Relaxed surfaces of Fe4CoRh3 (Im-3m)

Miller indices refer to the conventional cell with roughly a = 5.9 Å. A slab's termination, or an adsorbate's site, needn't be the most stable one. Unless it was free, the lattice is the bulk crystal's, which may come from another functional.

A (110) slab (3 Co, 12 Fe and 9 Rh atoms, net moment 53.5 μB), relaxed in r2SCAN with the first 8 atoms held:
24
Lattice="5.1322 0 0 -1.7107 4.8386 0 0 0 24.816" pbc="T T F"
Fe 0.855 1.21 11.36
Rh 3.421 1.21 11.36
Rh 0 3.629 11.36
Fe 2.566 3.629 11.36
Co 0 0 13.456
Fe 2.566 0 13.456
Fe -0.855 2.419 13.456
Rh 1.711 2.419 13.456
Fe 0.871 1.232 7.13
Fe 2.55 3.607 7.13
Rh 3.41 1.218 7.275
Rh 0.012 3.621 7.275
Fe 2.566 0 9.245
Fe -0.855 2.419 9.245
Rh 0 0 9.267
Co 1.711 2.419 9.284
Rh 3.416 1.213 15.547
Rh 0.005 3.625 15.547
Fe 0.85 1.202 15.567
Fe 2.571 3.636 15.567
Co 1.711 2.419 17.435
Rh 0 0 17.549
Fe 2.566 0 17.705
Fe -0.855 2.419 17.705

A (211) slab (5 Co, 20 Fe and 15 Rh atoms, net moment 90.3 μB), relaxed in r2SCAN with the first 16 atoms held:
40
Lattice="5.1322 0 0 0 8.3808 0 0 0 25.227" pbc="T T F"
Rh 1.711 2.095 10.799
Fe 4.277 2.095 10.799
Rh 1.711 6.286 10.799
Fe 4.277 6.286 10.799
Rh 0 0 12.009
Fe 2.566 0 12.009
Co 0 4.19 12.009
Fe 2.566 4.19 12.009
Fe 0.855 2.095 13.218
Rh 3.421 2.095 13.218
Fe 0.855 6.286 13.218
Rh 3.421 6.286 13.218
Co 1.711 0 14.428
Fe 4.277 0 14.428
Rh 1.711 4.19 14.428
Fe 4.277 4.19 14.428
Fe 4.108 4.19 7.238
Rh 1.67 0 7.343
Fe 4.174 0 7.296
Co 1.665 4.19 7.475
Fe 2.558 2.105 8.258
Fe 2.558 6.276 8.258
Rh 5.062 2.116 8.38
Rh 5.062 6.264 8.38
Fe 0.84 0 9.575
Co 3.413 0 9.616
Fe 0.826 4.19 9.62
Rh 3.392 4.19 9.628
Fe 2.565 2.076 15.647
Rh 5.13 2.097 15.613
Fe 2.565 6.305 15.647
Rh 5.13 6.284 15.613
Co 3.453 4.19 16.767
Fe 0.882 0 16.946
Rh 3.503 0 16.854
Fe 0.812 4.19 16.963
Rh 1.769 2.128 17.899
Rh 1.769 6.252 17.899
Fe 4.325 2.197 17.983
Fe 4.325 6.184 17.983

A (321) slab (7 Co, 28 Fe and 21 Rh atoms, net moment 125.7 μB), relaxed in r2SCAN with the first 20 atoms held:
56
Lattice="5.1322 0 0 -1.7107 12.8019 0 0 0 25.4267" pbc="T T F"
Co 0 2.743 11.13
Fe 2.566 2.743 11.13
Fe -0.855 9.144 11.13
Rh 1.711 9.144 11.13
Fe 0.855 0.457 11.921
Rh 3.421 0.457 11.921
Rh 0 6.858 11.921
Fe 2.566 6.858 11.921
Fe 0.855 4.572 12.713
Rh 3.421 4.572 12.713
Co 0 10.973 12.713
Fe 2.566 10.973 12.713
Rh 1.711 2.286 13.505
Fe 4.277 2.286 13.505
Fe 0.855 8.687 13.505
Rh 3.421 8.687 13.505
Rh 0 0 14.297
Fe 2.566 0 14.297
Fe -0.855 6.401 14.297
Co 1.711 6.401 14.297
Fe 2.492 1.223 7.228
Rh -0.049 1.282 7.346
Fe -0.901 11.83 7.938
Rh -0.052 5.491 8.12
Fe 2.522 5.587 8.054
Co 1.664 11.919 8.189
Fe 0.812 3.223 8.671
Rh 3.323 3.196 8.748
Fe 2.565 9.588 8.682
Rh -0.022 9.631 8.858
Fe 0.913 7.366 9.402
Rh 1.666 0.91 9.575
Fe 4.238 0.934 9.559
Co 3.408 7.319 9.621
Fe 4.273 5.022 10.319
Fe 0.823 11.419 10.347
Rh 1.709 5.037 10.358
Rh 3.388 11.427 10.354
Rh 0.029 4.117 15.082
Fe 2.592 4.124 15.094
Fe -0.836 10.521 15.062
Rh 1.729 10.514 15.052
Co 3.462 1.822 15.844
Fe 0.896 1.822 15.878
Rh 0.02 8.239 15.879
Fe 2.536 8.197 16.021
Rh 3.447 5.925 16.565
Fe 0.89 5.982 16.695
Rh 0.069 12.32 16.671
Fe 2.573 12.302 16.779
Co 3.442 10.109 17.165
Rh 1.802 3.628 17.347
Fe 1.008 10.06 17.396
Fe 4.333 3.672 17.489
Rh 0.03 1.411 18.064
Fe 2.681 1.395 18.137

A (100) slab (4 Co, 16 Fe and 12 Rh atoms, net moment 71.9 μB), relaxed in r2SCAN with the first 16 atoms held:
32
Lattice="5.9261 0 0 0 5.9261 0 0 0 24.7107" pbc="T T F"
Co 0 0 10.133
Rh 2.963 0 10.133
Rh 0 2.963 10.133
Rh 2.963 2.963 10.133
Fe 1.482 1.482 11.615
Fe 4.445 1.482 11.615
Fe 1.482 4.445 11.615
Fe 4.445 4.445 11.615
Rh 0 0 13.096
Rh 2.963 0 13.096
Rh 0 2.963 13.096
Co 2.963 2.963 13.096
Fe 1.482 1.482 14.578
Fe 4.445 1.482 14.578
Fe 1.482 4.445 14.578
Fe 4.445 4.445 14.578
Rh 0 0 7.25
Rh 2.963 0 7.252
Rh 0 2.963 7.252
Co 2.963 2.963 7.375
Fe 1.481 1.481 8.571
Fe 4.446 1.481 8.571
Fe 1.481 4.446 8.571
Fe 4.446 4.446 8.571
Co 0 0 15.941
Rh 2.963 0 16.058
Rh 0 2.963 16.058
Rh 2.963 2.963 16.109
Fe 1.298 1.298 17.493
Fe 4.628 1.298 17.493
Fe 1.298 4.628 17.493
Fe 4.628 4.628 17.493
